Relaxed crystal structures

Tl2Mg3Te4 (P-3m1), relaxed in r2SCAN+rVV10:
{"group": "P-3m1", "cell": {"a": 4.25, "c": 16.829}, "sites": [["Mg", "1a", 0, 0, 0], ["Mg", "2c", 0, 0, 0.2023], ["Te", "2d", "1/3", "2/3", 0.1007], ["Te", "2d", "2/3", "1/3", 0.2998], ["Tl", "2d", "1/3", "2/3", 0.4188]]}

Rb2Mg7Te8 (P-4m2), relaxed in r2SCAN+rVV10:
{"group": "P-4m2", "cell": {"a": 4.656, "c": 27.039}, "sites": [["Mg", "1a", 0, 0, 0], ["Mg", "2f", 0.5, 0.5, 0.1152], ["Mg", "2e", 0, 0, 0.2305], ["Mg", "2f", 0.5, 0.5, 0.345], ["Te", "2g", 0, 0.5, 0.0576], ["Te", "2g", 0.5, 0, 0.1728], ["Te", "2g", 0, 0.5, 0.288], ["Te", "2g", 0.5, 0, 0.4058], ["Rb", "2g", 0, 0.5, 0.4538]]}

Rb2Mg17Te18 (P-4m2), relaxed in r2SCAN+rVV10:
{"group": "P-4m2", "cell": {"a": 4.603, "c": 59.156}, "sites": [["Mg", "1a", 0, 0, 0], ["Mg", "2f", 0.5, 0.5, 0.0536], ["Mg", "2e", 0, 0, 0.1072], ["Mg", "2f", 0.5, 0.5, 0.1607], ["Mg", "2e", 0, 0, 0.2143], ["Mg", "2f", 0.5, 0.5, 0.2679], ["Mg", "2e", 0, 0, 0.3215], ["Mg", "2f", 0.5, 0.5, 0.3751], ["Mg", "2e", 0, 0, 0.4284], ["Te", "2g", 0, 0.5, 0.0268], ["Te", "2g", 0.5, 0, 0.0804], ["Te", "2g", 0, 0.5, 0.1339], ["Te", "2g", 0.5, 0, 0.1875], ["Te", "2g", 0, 0.5, 0.2411], ["Te", "2g", 0.5, 0, 0.2947], ["Te", "2g", 0, 0.5, 0.3483], ["Te", "2g", 0.5, 0, 0.4018], ["Te", "2g", 0, 0.5, 0.4565], ["Rb", "2g", 0.5, 0, 0.4791]]}

Cs2Mg19Te20 (P-4m2), relaxed in r2SCAN+rVV10:
{"group": "P-4m2", "cell": {"a": 4.604, "c": 66.044}, "sites": [["Mg", "1a", 0, 0, 0], ["Mg", "2f", 0.5, 0.5, 0.048], ["Mg", "2e", 0, 0, 0.096], ["Mg", "2f", 0.5, 0.5, 0.1439], ["Mg", "2e", 0, 0, 0.1919], ["Mg", "2f", 0.5, 0.5, 0.2399], ["Mg", "2e", 0, 0, 0.2879], ["Mg", "2f", 0.5, 0.5, 0.3359], ["Mg", "2e", 0, 0, 0.3839], ["Mg", "2f", 0.5, 0.5, 0.4316], ["Te", "2g", 0, 0.5, 0.024], ["Te", "2g", 0.5, 0, 0.072], ["Te", "2g", 0, 0.5, 0.1199], ["Te", "2g", 0.5, 0, 0.1679], ["Te", "2g", 0, 0.5, 0.2159], ["Te", "2g", 0.5, 0, 0.2639], ["Te", "2g", 0, 0.5, 0.3119], ["Te", "2g", 0.5, 0, 0.3599], ["Te", "2g", 0, 0.5, 0.4078], ["Te", "2g", 0.5, 0, 0.4566], ["Cs", "2g", 0, 0.5, 0.4811]]}

Cs2Mg25Te26 (P-4m2), relaxed in r2SCAN+rVV10:
{"group": "P-4m2", "cell": {"a": 4.593, "c": 85.348}, "sites": [["Mg", "1a", 0, 0, 0], ["Mg", "2f", 0.5, 0.5, 0.0373], ["Mg", "2e", 0, 0, 0.0745], ["Mg", "2f", 0.5, 0.5, 0.1118], ["Mg", "2e", 0, 0, 0.1491], ["Mg", "2f", 0.5, 0.5, 0.1863], ["Mg", "2e", 0, 0, 0.2236], ["Mg", "2f", 0.5, 0.5, 0.2608], ["Mg", "2e", 0, 0, 0.2981], ["Mg", "2f", 0.5, 0.5, 0.3354], ["Mg", "2e", 0, 0, 0.3726], ["Mg", "2f", 0.5, 0.5, 0.4099], ["Mg", "2e", 0, 0, 0.4469], ["Te", "2g", 0, 0.5, 0.0186], ["Te", "2g", 0.5, 0, 0.0559], ["Te", "2g", 0, 0.5, 0.0932], ["Te", "2g", 0.5, 0, 0.1304], ["Te", "2g", 0, 0.5, 0.1677], ["Te", "2g", 0.5, 0, 0.2049], ["Te", "2g", 0, 0.5, 0.2422], ["Te", "2g", 0.5, 0, 0.2795], ["Te", "2g", 0, 0.5, 0.3167], ["Te", "2g", 0.5, 0, 0.354], ["Te", "2g", 0, 0.5, 0.3913], ["Te", "2g", 0.5, 0, 0.4285], ["Te", "2g", 0, 0.5, 0.4664], ["Cs", "2g", 0.5, 0, 0.4854]]}

Cs2Mg24Te25 (I-4m2), relaxed in r2SCAN+rVV10:
{"group": "I-4m2", "cell": {"a": 4.594, "c": 164.277}, "sites": [["Te", "2a", 0, 0, 0], ["Te", "4e", 0, 0, 0.4806], ["Te", "4e", 0, 0, 0.0387], ["Te", "4e", 0, 0, 0.4419], ["Te", "4e", 0, 0, 0.0774], ["Te", "4e", 0, 0, 0.4032], ["Te", "4e", 0, 0, 0.1161], ["Te", "4e", 0, 0, 0.3645], ["Te", "4e", 0, 0, 0.1548], ["Te", "4e", 0, 0, 0.3258], ["Te", "4e", 0, 0, 0.1935], ["Te", "4e", 0, 0, 0.2871], ["Te", "4e", 0, 0, 0.2325], ["Cs", "4e", 0, 0, 0.2576], ["Mg", "4f", 0, 0.5, 0.0097], ["Mg", "4f", 0.5, 0, 0.029], ["Mg", "4f", 0, 0.5, 0.0484], ["Mg", "4f", 0.5, 0, 0.0677], ["Mg", "4f", 0, 0.5, 0.0871], ["Mg", "4f", 0.5, 0, 0.1064], ["Mg", "4f", 0, 0.5, 0.1258], ["Mg", "4f", 0.5, 0, 0.1451], ["Mg", "4f", 0, 0.5, 0.1645], ["Mg", "4f", 0.5, 0, 0.1838], ["Mg", "4f", 0, 0.5, 0.2032], ["Mg", "4f", 0.5, 0, 0.2224]]}

Rb2Mg17Te18 (P-4m2), relaxed in r2SCAN+rVV10:
{"group": "P-4m2", "cell": {"a": 4.585, "c": 59.712}, "sites": [["Mg", "1a", 0, 0, 0], ["Mg", "2f", 0.5, 0.5, 0.0534], ["Mg", "2e", 0, 0, 0.1068], ["Mg", "2f", 0.5, 0.5, 0.1602], ["Mg", "2e", 0, 0, 0.2136], ["Mg", "2f", 0.5, 0.5, 0.2671], ["Mg", "2e", 0, 0, 0.3205], ["Mg", "2f", 0.5, 0.5, 0.3737], ["Mg", "1c", 0.5, 0.5, 0.5], ["Mg", "1d", 0, 0, 0.5], ["Te", "2g", 0, 0.5, 0.0267], ["Te", "2g", 0.5, 0, 0.0801], ["Te", "2g", 0, 0.5, 0.1335], ["Te", "2g", 0.5, 0, 0.1869], ["Te", "2g", 0, 0.5, 0.2404], ["Te", "2g", 0.5, 0, 0.2938], ["Te", "2g", 0, 0.5, 0.3471], ["Te", "2g", 0.5, 0, 0.4016], ["Te", "2g", 0.5, 0, 0.4722], ["Rb", "2g", 0, 0.5, 0.4254]]}

Rb2Mg17Te18 (Cmm2), relaxed in r2SCAN+rVV10:
{"group": "Cmm2", "cell": {"a": 9.162, "b": 9.175, "c": 30.047}, "sites": [["Te", "4e", 0, 0.2581, 0], ["Mg", "2a", 0, 0, 0.0418], ["Mg", "4c", 0.25, 0.25, 0.0516], ["Te", "4d", 0.2412, 0, 0.1077], ["Mg", "2a", 0, 0, 0.1661], ["Mg", "2b", 0, 0.5, 0.1605], ["Te", "4e", 0, 0.2552, 0.2141], ["Mg", "4c", 0.25, 0.25, 0.2693], ["Te", "4d", 0.2489, 0, 0.3203], ["Mg", "2a", 0, 0, 0.3758], ["Mg", "2b", 0, 0.5, 0.3751], ["Te", "4e", 0, 0.2506, 0.4264], ["Mg", "4c", 0.25, 0.25, 0.4816], ["Te", "4d", 0.2499, 0, 0.5326], ["Mg", "2a", 0, 0, 0.5879], ["Mg", "2b", 0, 0.5, 0.5878], ["Te", "4e", 0, 0.2501, 0.6388], ["Mg", "4c", 0.25, 0.25, 0.694], ["Te", "4d", 0.2499, 0, 0.745], ["Mg", "2a", 0, 0, 0.7998], ["Mg", "2b", 0, 0.5, 0.7997], ["Te", "4e", 0, 0.2504, 0.8533], ["Rb", "4d", 0.2488, 0, 0.9056]]}
